Relaxed point defects in TiAg2S3 (P31m)

Each is one defect in a periodic cell, named by the atoms that it adds and removes. Nearby atoms may have rearranged, and its site needn't be the most stable one. Unless it was free, the lattice is the bulk crystal's, which may come from another functional.

Cl in place of one S atom (Ag24ClS35Ti12, charge +1), relaxed in r2SCAN+rVV10:
72
Lattice="9.663 5.579 0 0 11.1579 0 0 0 13.0861" pbc="T T T"
Ti 3.089 1.857 0.207
Ti 6.372 7.47 0.219
Ti 9.642 13.077 0.216
Ag 9.584 5.598 1.227
S 5.68 5.519 1.327
Ag 3.204 5.598 1.28
S 5.135 9.103 1.344
S 8.933 11.127 1.342
S 5.207 13.308 1.26
S 1.911 3.458 1.411
S 2.008 7.785 1.37
S 8.414 7.79 1.4
S 2.431 11.092 1.362
Ag 6.476 11.217 1.438
S 8.333 14.607 1.393
Ag 5.763 13.371 3.601
Ag 2.35 4.129 3.74
Ag 5.014 5.542 3.717
Ag 2.424 7.16 3.733
Ag 5.812 9.403 3.65
Ag 8.374 10.896 3.724
Ag 1.574 11.088 3.665
Ag 8.742 7.143 3.773
Ag 8.594 15.234 3.763
S 1.316 2.052 5.097
S 7.715 13.124 5.131
S 4.37 3.496 5.247
S 0.872 5.616 5.186
S 7.219 5.612 5.208
S 4.51 7.71 5.156
S 1.214 9.076 5.154
Cl 4.128 11.157 5.182
S 7.635 9.036 5.285
Ti 0.09 3.688 6.349
Ti 6.515 14.799 6.349
Ti 3.143 9.119 6.542
Ti 9.608 13.053 6.689
Ti 3.16 1.895 6.764
Ti 6.345 7.449 6.832
Ag 9.633 5.605 7.837
Ag 3.286 5.505 7.881
S 2.006 7.652 7.942
S 8.454 7.779 7.897
S 2.465 11.081 7.863
Ag 6.472 11.147 7.876
S 8.972 11.112 7.875
S 5.232 13.307 7.891
S 8.4 14.585 7.946
S 1.927 3.408 7.996
S 5.753 5.489 7.95
S 5.131 9.041 8.019
Ag 2.276 4.114 10.342
Ag 5.026 5.471 10.319
Ag 2.401 7.052 10.33
Ag 8.77 7.137 10.253
Ag 1.766 11.068 10.253
Ag 8.274 11.056 10.252
Ag 5.594 12.747 10.285
Ag 8.73 15.297 10.299
Ag 5.549 9.769 10.362
S 7.721 13.235 11.637
S 1.231 2.066 11.661
S 4.367 3.442 11.697
S 7.255 5.641 11.737
S 4.5 7.676 11.65
S 1.169 8.994 11.66
S 7.61 9.024 11.717
S 3.964 11.227 11.704
S 0.781 5.622 11.753
Ti 6.449 14.837 12.809
Ti 3.22 9.286 12.86
Ti 9.652 9.263 12.912
